Relaxed crystal structures

Cs4V2O7 (C2/m), relaxed in r2SCAN+rVV10:
{"group": "C2/m", "cell": {"a": 10.999, "b": 6.662, "c": 7.764, "beta": 104.43}, "sites": [["Cs", "2a", 0, 0, 0], ["Cs", "2c", 0, 0, 0.5], ["Cs", "4i", 0.3286, 0, 0.298], ["V", "4i", 0.3679, 0, 0.8043], ["O", "2b", 0, 0.5, 0], ["O", "4i", 0.2295, 0, 0.8594], ["O", "8j", 0.119, 0.2939, 0.3157]]}

V(PO4)F (C2/c), relaxed in r2SCAN+rVV10:
{"group": "C2/c", "cell": {"a": 7.186, "b": 7.017, "c": 7.112, "beta": 118.28}, "sites": [["V", "4c", 0.25, 0.25, 0], ["P", "4e", 0, 0.1287, 0.25], ["O", "8f", 0.1075, 0.2604, 0.1566], ["O", "8f", 0.1683, 0.011, 0.43], ["F", "4e", 0, 0.6635, 0.25]]}

GaV3O8 (Cm), relaxed in r2SCAN+rVV10:
{"group": "Cm", "cell": {"a": 11.914, "b": 3.666, "c": 6.405, "beta": 106.91}, "sites": [["Ga", "2a", 0, 0, 0], ["V", "2a", 0.1004, 0, 0.576], ["V", "2a", 0.2973, 0, 0.0054], ["V", "2a", 0.3988, 0, 0.5832], ["O", "2a", 0.0689, 0, 0.3075], ["O", "2a", 0.1465, 0, 0.9375], ["O", "2a", 0.257, 0, 0.6627], ["O", "2a", 0.3396, 0, 0.3094], ["O", "2a", 0.4589, 0, 0.9432], ["O", "2a", 0.5678, 0, 0.6076], ["O", "2a", 0.8315, 0, 1.0074], ["O", "2a", 0.9407, 0, 0.6405]]}

BaVTeO6 (P-31c), relaxed in r2SCAN+rVV10:
{"group": "P-31c", "cell": {"a": 5.189, "c": 11.342}, "sites": [["Ba", "2b", 0, 0, 0], ["V", "2c", "1/3", "2/3", 0.25], ["Te", "2d", "2/3", "1/3", 0.25], ["O", "12i", 0.0001, 0.3991, 0.6531]]}
